Relaxed surfaces of Rb2LaF5 (Pnma)

Miller indices refer to the conventional cell with roughly a = 11.5 Å, b = 7.8 Å, c = 7.0 Å. A slab's termination, or an adsorbate's site, needn't be the most stable one. Unless it was free, the lattice is the bulk crystal's, which may come from another functional.

A (101) slab (40 F, 8 La and 16 Rb atoms), relaxed in r2SCAN:
64
Lattice="7.8351 0 0 0 13.2774 0 0 0 26.6327" pbc="T T F"
F 5.876 9.851 8.038
F 1.959 3.581 8.128
F 1.959 0.359 8.35
Rb 0.021 5.372 8.38
Rb 3.896 5.372 8.38
F 5.876 0.438 8.735
Rb 3.93 11.818 8.675
Rb 7.823 11.818 8.675
F 0.241 8.114 9.086
F 3.677 8.114 9.086
La 1.959 2.058 9.882
F 4.193 3.145 9.954
F 7.56 3.145 9.954
La 5.876 8.686 9.978
F 5.876 6.304 10.057
F 1.959 5.97 10.177
F 1.959 10.572 10.455
F 5.876 10.944 10.616
La 5.876 1.565 10.724
F 0.254 0.568 10.806
F 3.663 0.568 10.806
La 1.959 8.265 10.779
F 4.162 8.712 11.709
F 7.591 8.712 11.709
F 1.959 2.952 12.068
Rb 3.919 5.075 12.138
Rb 7.834 5.075 12.138
F 5.876 3.126 12.532
Rb 3.96 11.537 12.556
Rb 7.792 11.537 12.556
F 5.876 0.275 12.664
F 1.959 7.105 12.797
F 5.876 6.172 13.836
F 1.959 13.002 13.969
Rb 0.043 1.74 14.076
Rb 3.875 1.74 14.076
F 1.959 10.151 14.101
Rb 0.001 8.203 14.495
Rb 3.917 8.203 14.495
F 5.876 10.325 14.565
F 0.244 4.565 14.924
F 3.673 4.565 14.924
F 4.172 12.71 15.827
F 7.581 12.71 15.827
La 5.876 5.013 15.854
La 1.959 11.712 15.909
F 1.959 2.333 16.017
F 5.876 2.705 16.177
F 5.876 7.307 16.456
F 1.959 6.974 16.576
La 1.959 4.592 16.655
F 0.275 10.132 16.679
F 3.643 10.132 16.679
La 5.876 11.22 16.751
F 4.158 5.164 17.546
F 7.594 5.164 17.546
F 1.959 12.839 17.897
Rb 0.012 1.46 17.958
Rb 3.905 1.46 17.958
Rb 3.939 7.906 18.252
Rb 7.814 7.906 18.252
F 5.876 12.918 18.283
F 5.876 9.697 18.505
F 1.959 3.426 18.595

A (100) slab (20 F, 4 La and 8 Rb atoms), relaxed in r2SCAN:
32
Lattice="6.9093 0 0 0 7.8351 0 0 0 25.9989" pbc="T T F"
F 2.241 1.959 8.031
Rb 0.36 3.921 8.408
F 2.293 5.876 8.387
Rb 0.36 7.832 8.408
F 4.596 0.256 9.387
F 4.596 3.661 9.387
F 6.205 5.876 9.946
La 3.85 5.876 10.092
La 3.082 1.959 10.173
F 0.711 1.959 10.348
F 2.407 4.156 11.001
F 2.407 7.596 11.001
Rb 6.629 0.034 12.122
F 4.365 1.959 12.14
Rb 6.629 3.884 12.122
F 4.54 5.876 12.328
F 1.085 1.959 13.671
Rb 3.174 3.951 13.877
F 0.911 5.876 13.859
Rb 3.174 7.801 13.877
F 5.862 0.239 14.998
F 5.862 3.679 14.998
F 4.166 5.876 15.651
La 6.537 5.876 15.826
La 0.395 1.959 15.907
F 2.75 1.959 16.053
F 1.141 4.174 16.612
F 1.141 7.579 16.612
Rb 3.815 0.003 17.591
F 5.748 1.959 17.612
Rb 3.815 3.914 17.591
F 5.696 5.876 17.968

A (011) slab (40 F, 8 La and 16 Rb atoms), relaxed in r2SCAN:
64
Lattice="10.4464 0 0 0 11.338 0 0 0 25.9434" pbc="T T F"
Rb 9.538 7.626 8.029
Rb 4.315 9.381 8.029
F 3.859 6.662 8.468
F 6.7 7.771 8.485
F 1.477 9.236 8.485
F 9.082 10.345 8.468
F 2.726 0.56 9.397
F 7.949 5.109 9.397
F 5.601 0.043 9.637
F 0.378 5.626 9.637
La 5.705 5.98 9.593
La 0.482 11.027 9.593
F 0.103 1.961 9.696
F 5.326 3.708 9.696
Rb 7.604 2.016 9.978
Rb 2.381 3.653 9.978
Rb 2.17 7.511 10.679
Rb 7.393 9.496 10.679
F 9.768 7.997 10.817
F 4.545 9.01 10.817
La 9.268 5.712 11.327
F 4.209 5.812 11.347
F 9.432 11.195 11.347
La 4.045 11.295 11.327
F 7.043 6.718 11.445
F 1.82 10.289 11.445
F 3.12 1.914 12.176
F 8.343 3.755 12.176
F 6.06 0.887 12.355
F 0.837 4.782 12.355
Rb 0.173 1.999 12.676
Rb 5.396 3.67 12.676
Rb 5.05 7.668 13.268
Rb 10.274 9.339 13.268
F 9.609 6.556 13.589
F 4.386 10.451 13.589
F 2.104 7.583 13.768
F 7.327 9.424 13.768
F 8.626 1.049 14.499
F 3.403 4.62 14.499
La 6.402 0.043 14.616
F 1.014 0.143 14.597
F 6.238 5.526 14.597
La 1.179 5.626 14.616
F 5.902 2.328 15.127
F 0.678 3.341 15.127
Rb 3.054 1.842 15.264
Rb 8.277 3.827 15.264
Rb 8.066 7.685 15.965
Rb 2.842 9.322 15.965
F 5.12 7.63 16.248
F 10.344 9.377 16.248
F 10.069 5.712 16.306
F 4.845 11.295 16.306
La 9.965 0.311 16.351
La 4.742 5.358 16.351
F 2.497 6.229 16.546
F 7.72 10.778 16.546
F 1.364 0.993 17.475
F 8.97 2.102 17.458
F 3.747 3.567 17.458
F 6.587 4.676 17.475
Rb 6.131 1.957 17.914
Rb 0.908 3.712 17.914

A (001) slab (40 F, 8 La and 16 Rb atoms), relaxed in r2SCAN:
64
Lattice="7.8351 0 0 0 11.338 0 0 0 28.5119" pbc="T T F"
F 1.959 9.277 7.989
F 4.046 0.938 8.11
F 7.707 0.938 8.11
F 5.876 9.33 8.458
F 1.959 5.625 8.618
La 1.959 0.017 8.803
Rb 0.07 3.765 8.915
Rb 3.848 3.765 8.915
Rb 0.11 7.604 9.233
Rb 3.807 7.604 9.233
La 5.876 11.334 9.486
F 5.876 5.52 9.686
F 1.959 1.963 10.083
F 5.876 2.266 10.166
F 0.265 10.537 10.217
F 3.652 10.537 10.217
F 5.876 7.843 11.392
F 0.23 4.726 11.514
F 3.688 4.726 11.514
F 1.959 7.606 11.595
F 5.876 11.237 11.803
La 5.876 5.614 12.052
Rb 0.014 1.907 12.33
Rb 3.904 1.907 12.33
Rb 3.966 9.385 12.786
Rb 7.786 9.385 12.786
La 1.959 5.684 12.926
F 1.959 0.117 13.265
F 5.876 3.745 13.462
F 4.168 6.531 13.514
F 7.584 6.531 13.514
F 1.959 3.443 13.646
F 1.959 9.112 14.866
F 4.168 0.862 14.998
F 7.584 0.862 14.998
F 5.876 9.414 15.05
F 1.959 5.786 15.247
La 1.959 0.015 15.586
Rb 3.966 3.716 15.726
Rb 7.786 3.716 15.726
Rb 0.014 7.576 16.182
Rb 3.904 7.576 16.182
La 5.876 11.283 16.46
F 5.876 5.568 16.709
F 1.959 1.937 16.917
F 0.23 10.395 16.998
F 3.688 10.395 16.998
F 5.876 2.174 17.12
F 0.265 4.868 18.295
F 3.652 4.868 18.295
F 5.876 7.935 18.346
F 1.959 7.632 18.429
F 5.876 11.189 18.826
La 5.876 5.665 19.026
Rb 0.11 1.935 19.279
Rb 3.807 1.935 19.279
Rb 0.07 9.434 19.597
Rb 3.848 9.434 19.597
La 1.959 5.686 19.709
F 1.959 11.294 19.894
F 5.876 3.661 20.054
F 4.046 6.607 20.402
F 7.707 6.607 20.402
F 1.959 3.608 20.523
